Relaxed structures from a DFT study of C on Si's site next to Ge on Si's site in Si3N4 (P63/m)

They can include metastable forms, forms that only their symmetry keeps from distorting, and reference structures, such as a clean host or a free molecule. Many lattices were held, and may come from another functional. Learned potentials proposed many of the starting structures, and made any amorphous part.

A supercell with the defect (1 C, 1 Ge, 48 N and 34 Si atoms, charge -1, net moment 1 μB), relaxed in r2SCAN:
84
Lattice="3.8027 -6.5865 -5.8122 3.8027 6.5865 -5.8122 7.6055 0 5.8122" pbc="T T T"
N 6.208 -1.969 -9.444
N 6.576 2.185 -9.448
Si 5.409 -1.519 -7.97
Si 10.08 -1.099 -8.013
Si 7.396 2.692 -8.004
N 10.057 -0.143 -6.696
Si 9.822 1.466 -6.593
N 6.58 2.181 -6.553
Ge 7.979 -2.576 -6.491
N 6.242 -1.92 -6.507
Si 5.178 1.161 -6.539
N 5.189 -4.595 -5.098
Si 3.595 -3.914 -5.086
N 3.808 -2.193 -5.058
Si 5.402 -1.506 -5.066
Si 12.921 -1.498 -5.062
N 5.195 0.219 -5.077
N 12.831 0.216 -5.079
N 8.974 1.929 -5.118
Si 7.409 2.656 -5.101
N 4.805 4.423 -5.115
N 7.6 4.38 -5.104
Si 6.221 5.433 -5.115
N 11.294 -2.148 -4.958
N 8.853 -2.145 -4.877
C 10.075 -1.44 -4.637
N 10.058 -0.357 -3.66
Si 9.816 1.396 -3.71
Si 4.006 3.932 -3.658
N 6.234 6.397 -3.706
Si 6.022 -5.06 -3.64
N 7.62 -4.378 -3.624
N 10.402 -4.432 -3.614
Si 7.857 -2.668 -3.558
N 6.266 -1.949 -3.623
Si 5.18 1.169 -3.629
Si 12.788 1.151 -3.632
N 3.798 2.21 -3.639
N 6.59 2.168 -3.647
N 11.386 2.158 -3.634
N 10.026 4.603 -3.625
N 4.892 4.44 -2.291
N 5.183 -4.539 -2.219
Si 11.208 -3.93 -2.161
N 3.788 -2.173 -2.187
Si 5.396 -1.52 -2.175
Si 2.398 -1.143 -2.187
N 5.223 0.21 -2.18
N 12.815 0.206 -2.176
N 8.974 1.869 -2.23
Si 7.416 2.662 -2.203
N 7.628 4.369 -2.199
Si 9.19 5.064 -2.171
N 8.634 -2.178 -2.105
N 11.433 -2.22 -2.118
Si 10.05 -1.193 -2.143
Si 8.953 -5.434 -0.722
N 7.601 -4.369 -0.714
N 10.387 -4.425 -0.718
Si 7.806 -2.676 -0.684
N 6.226 -1.959 -0.715
N 2.389 -0.194 -0.748
N 10.009 -0.214 -0.703
Si 5.206 1.147 -0.72
Si 2.238 1.539 -0.726
Si 9.804 1.506 -0.747
N 3.838 2.179 -0.698
N 6.597 2.19 -0.731
N 11.392 2.196 -0.734
Si 11.582 3.915 -0.724
N 9.975 4.591 -0.696
Si 5.386 -1.528 0.737
Si 10.025 -1.159 0.746
N 5.237 0.199 0.734
N 8.967 2.006 0.708
Si 7.367 2.697 0.744
N 8.621 -2.179 0.761
Si 7.793 -2.707 2.191
N 9.98 -0.188 2.177
Si 5.188 1.149 2.189
Si 9.811 1.54 2.168
N 8.595 -2.173 3.637
N 5.241 0.202 3.635
N 8.999 1.979 3.633

A supercell with the defect (1 C, 1 Ge, 48 N and 34 Si atoms, charge -1, net moment 1 μB), relaxed in HSE06:
84
Lattice="3.8027 -6.5865 -5.8122 3.8027 6.5865 -5.8122 7.6055 0 5.8122" pbc="T T T"
N 6.208 -1.969 -9.444
N 6.575 2.186 -9.449
Si 5.41 -1.52 -7.968
Si 10.083 -1.097 -8.013
Si 7.394 2.694 -8.005
N 10.066 -0.139 -6.699
Si 9.823 1.468 -6.594
N 6.579 2.182 -6.554
Ge 7.979 -2.579 -6.49
N 6.247 -1.919 -6.506
Si 5.177 1.161 -6.539
N 5.189 -4.595 -5.097
Si 3.594 -3.914 -5.088
N 3.809 -2.193 -5.058
Si 5.402 -1.507 -5.066
Si 12.917 -1.5 -5.061
N 5.194 0.219 -5.077
N 12.83 0.214 -5.077
N 8.974 1.929 -5.119
Si 7.409 2.657 -5.102
N 4.805 4.424 -5.113
N 7.601 4.38 -5.107
Si 6.223 5.433 -5.116
N 11.286 -2.148 -4.954
N 8.85 -2.147 -4.882
C 10.072 -1.449 -4.63
N 10.055 -0.363 -3.665
Si 9.816 1.392 -3.712
Si 4.008 3.934 -3.655
N 6.234 6.397 -3.707
Si 6.022 -5.06 -3.639
N 7.619 -4.379 -3.622
N 10.4 -4.432 -3.614
Si 7.858 -2.669 -3.558
N 6.267 -1.95 -3.624
Si 12.787 1.15 -3.631
Si 5.179 1.169 -3.629
N 3.798 2.212 -3.638
N 6.59 2.168 -3.649
N 11.386 2.156 -3.634
N 10.028 4.604 -3.627
N 4.89 4.444 -2.283
N 5.182 -4.537 -2.218
Si 11.207 -3.93 -2.161
N 3.788 -2.171 -2.189
Si 5.396 -1.521 -2.176
Si 2.398 -1.142 -2.188
N 5.222 0.21 -2.179
N 12.815 0.205 -2.174
N 8.975 1.867 -2.232
Si 7.417 2.661 -2.205
N 7.629 4.368 -2.202
Si 9.191 5.063 -2.172
N 8.636 -2.179 -2.106
N 11.435 -2.221 -2.115
Si 10.052 -1.194 -2.145
Si 8.95 -5.435 -0.722
N 7.602 -4.367 -0.713
N 10.386 -4.426 -0.719
Si 7.809 -2.675 -0.684
N 6.228 -1.957 -0.716
N 2.391 -0.193 -0.749
N 10.009 -0.214 -0.706
Si 5.205 1.146 -0.719
Si 2.239 1.54 -0.724
Si 9.803 1.507 -0.747
N 3.839 2.183 -0.695
N 6.598 2.189 -0.733
N 11.392 2.197 -0.733
Si 11.582 3.916 -0.723
N 9.974 4.591 -0.696
Si 5.387 -1.528 0.736
Si 10.028 -1.158 0.744
N 5.235 0.2 0.735
N 8.966 2.007 0.709
Si 7.365 2.697 0.743
N 8.623 -2.179 0.762
Si 7.795 -2.708 2.192
N 9.982 -0.187 2.176
Si 5.186 1.148 2.19
Si 9.812 1.543 2.168
N 8.596 -2.173 3.638
N 5.241 0.202 3.635
N 8.999 1.979 3.635

A supercell with the defect (1 C, 1 Ge, 48 N and 34 Si atoms, charge -1, net moment 1 μB), relaxed in PBEsol:
84
Lattice="3.8027 -6.5865 -5.8122 3.8027 6.5865 -5.8122 7.6055 0 5.8122" pbc="T T T"
N 10.048 -0.177 -9.506
N 6.215 -1.983 -9.446
N 6.562 2.185 -9.446
Si 5.415 -1.535 -7.97
Si 10.091 -1.09 -8.001
Si 7.381 2.693 -8.002
N 10.059 -0.158 -6.65
Si 9.814 1.467 -6.586
N 6.566 2.18 -6.552
Ge 7.997 -2.574 -6.491
N 6.251 -1.936 -6.509
Si 5.168 1.148 -6.54
N 5.179 -4.586 -5.095
Si 3.578 -3.912 -5.087
N 3.807 -2.193 -5.057
Si 5.407 -1.522 -5.069
Si 12.927 -1.513 -5.063
N 5.189 0.205 -5.079
N 12.835 0.203 -5.079
N 8.964 1.942 -5.119
Si 7.392 2.66 -5.1
N 4.819 4.431 -5.115
N 7.6 4.381 -5.102
Si 6.232 5.447 -5.111
N 11.287 -2.137 -4.955
N 8.881 -2.148 -4.873
C 10.082 -1.433 -4.64
N 10.066 -0.348 -3.682
Si 9.812 1.405 -3.714
Si 4.021 3.931 -3.659
Si 6.017 -5.047 -3.638
N 7.619 -4.376 -3.626
N 10.388 -4.435 -3.615
Si 7.873 -2.668 -3.559
N 6.277 -1.957 -3.625
Si 12.78 1.139 -3.631
Si 5.169 1.156 -3.63
N 3.797 2.211 -3.642
N 6.576 2.165 -3.649
N 11.386 2.158 -3.633
N 10.037 4.594 -3.625
N 4.906 4.444 -2.293
N 5.175 -4.538 -2.213
Si 11.191 -3.927 -2.162
N 3.789 -2.173 -2.187
Si 5.403 -1.534 -2.176
Si 10.059 -1.177 -2.152
Si 2.408 -1.129 -2.187
N 5.217 0.198 -2.181
N 12.812 0.192 -2.176
N 8.966 1.872 -2.236
Si 7.403 2.661 -2.205
N 7.629 4.367 -2.194
Si 9.198 5.05 -2.172
N 8.647 -2.173 -2.105
N 11.432 -2.219 -2.119
Si 8.942 -5.447 -0.723
N 7.596 -4.373 -0.715
N 10.371 -4.427 -0.719
Si 7.82 -2.679 -0.684
N 6.236 -1.967 -0.716
N 2.398 -0.178 -0.745
N 10.014 -0.199 -0.707
Si 5.195 1.137 -0.721
Si 9.797 1.523 -0.749
Si 2.233 1.557 -0.726
N 3.838 2.188 -0.697
N 6.584 2.189 -0.734
N 11.393 2.198 -0.735
Si 11.599 3.916 -0.725
N 9.984 4.579 -0.696
Si 5.393 -1.541 0.737
Si 10.035 -1.146 0.742
N 5.232 0.188 0.733
N 8.957 2.024 0.705
Si 7.349 2.704 0.741
N 8.636 -2.178 0.76
Si 7.811 -2.709 2.192
N 9.984 -0.173 2.175
Si 5.176 1.138 2.187
Si 9.803 1.558 2.165
N 8.61 -2.167 3.637
N 5.236 0.19 3.633
N 8.989 1.99 3.633

A supercell with the defect (1 C, 1 Ge, 48 N and 34 Si atoms, charge -1, net moment 1 μB), relaxed in RPBE:
84
Lattice="3.8027 -6.5865 -5.8122 3.8027 6.5865 -5.8122 7.6055 0 5.8122" pbc="T T T"
N 10.046 -0.178 -9.51
N 6.215 -1.978 -9.446
N 6.566 2.181 -9.446
Si 5.415 -1.532 -7.97
Si 10.09 -1.088 -8.005
Si 7.383 2.691 -8.002
N 10.05 -0.161 -6.654
Si 9.813 1.463 -6.587
N 6.57 2.176 -6.553
Ge 7.997 -2.57 -6.493
N 6.249 -1.929 -6.509
Si 5.17 1.149 -6.54
N 5.179 -4.59 -5.096
Si 3.581 -3.914 -5.086
N 3.807 -2.193 -5.056
Si 5.406 -1.519 -5.068
Si 12.928 -1.511 -5.063
N 5.192 0.207 -5.078
N 12.839 0.204 -5.079
N 8.963 1.934 -5.119
Si 7.395 2.657 -5.1
N 4.814 4.434 -5.116
N 7.6 4.38 -5.102
Si 6.23 5.445 -5.112
N 11.291 -2.14 -4.959
N 8.872 -2.141 -4.872
C 10.082 -1.428 -4.642
N 10.066 -0.344 -3.673
Si 9.811 1.405 -3.712
Si 4.018 3.932 -3.661
Si 6.017 -5.048 -3.639
N 7.62 -4.375 -3.625
N 10.394 -4.439 -3.615
Si 7.87 -2.666 -3.557
N 6.277 -1.952 -3.625
Si 12.781 1.14 -3.632
Si 5.172 1.157 -3.63
N 3.797 2.211 -3.641
N 6.579 2.163 -3.648
N 11.386 2.159 -3.633
N 10.036 4.597 -3.625
N 4.904 4.449 -2.299
N 5.175 -4.541 -2.214
Si 11.194 -3.929 -2.161
N 3.788 -2.173 -2.187
Si 5.402 -1.532 -2.176
Si 2.405 -1.13 -2.187
N 5.222 0.199 -2.18
N 12.816 0.194 -2.176
N 8.964 1.869 -2.234
Si 7.404 2.66 -2.204
N 7.629 4.368 -2.194
Si 9.198 5.052 -2.172
N 8.643 -2.17 -2.104
N 11.432 -2.22 -2.117
Si 10.057 -1.179 -2.149
Si 8.945 -5.446 -0.723
N 7.596 -4.375 -0.715
N 10.375 -4.431 -0.718
Si 7.817 -2.679 -0.684
N 6.235 -1.964 -0.716
N 2.392 -0.181 -0.746
N 10.01 -0.2 -0.706
Si 5.198 1.137 -0.72
Si 9.797 1.521 -0.749
Si 2.233 1.553 -0.726
N 3.838 2.184 -0.698
N 6.587 2.187 -0.733
N 11.393 2.198 -0.736
Si 11.596 3.917 -0.726
N 9.984 4.582 -0.697
Si 5.393 -1.539 0.737
Si 10.032 -1.147 0.743
N 5.237 0.189 0.733
N 8.958 2.018 0.706
Si 7.353 2.701 0.742
N 8.631 -2.176 0.76
Si 7.808 -2.708 2.191
N 9.979 -0.175 2.176
Si 5.18 1.139 2.187
Si 9.804 1.555 2.166
N 8.606 -2.164 3.637
N 5.241 0.191 3.634
N 8.99 1.986 3.634
